Relaxed surfaces of TeSe3O (P1)

Miller indices refer to the conventional cell with roughly a = 4.4 Å, b = 6.6 Å, c = 10.4 Å, alpha = 101.4°, beta = 97.0°, gamma = 94.8°. A slab's termination, or an adsorbate's site, needn't be the most stable one. Unless it was free, the lattice is the bulk crystal's, which may come from another functional.

A (01-1) slab (6 O, 18 Se and 6 Te atoms), relaxed in r2SCAN+rVV10 with the first 10 atoms held:
30
Lattice="4.2919 0 0 2.0066 10.4634 0 0 0 28.8496" pbc="T T F"
Te 3.255 10.388 12.821
Se 4.81 6.207 12.971
O 5.091 10.019 12.966
O 2.907 8.517 13.337
Se 1.814 4.362 13.51
Te 5.671 8.162 14.554
Se 3.833 2.08 15.543
Se 0.989 0.216 15.597
Se 1.044 3.909 15.707
Se 2.879 6.753 16.029
Se 5.591 8.358 7.04
O 3.527 2.146 7.371
Te 1.704 2.43 7.502
O 1.401 0.505 7.563
Se 2.471 6.557 7.886
Te 6.216 10.262 8.742
Se 4.299 4.542 9.997
Se 1.439 2.647 10.079
Se 1.563 6.32 10.15
Se 3.469 9.013 10.213
Se 4.416 3.797 18.639
O 4.567 7.883 18.669
Te 2.727 8.123 18.688
O 2.434 6.232 19.075
Se 1.39 2.009 19.363
Te 5.275 5.706 20.376
Se 2.517 8.429 21.334
Se 5.381 10.296 21.377
Se 0.598 1.633 21.546
Se 2.459 4.463 21.81
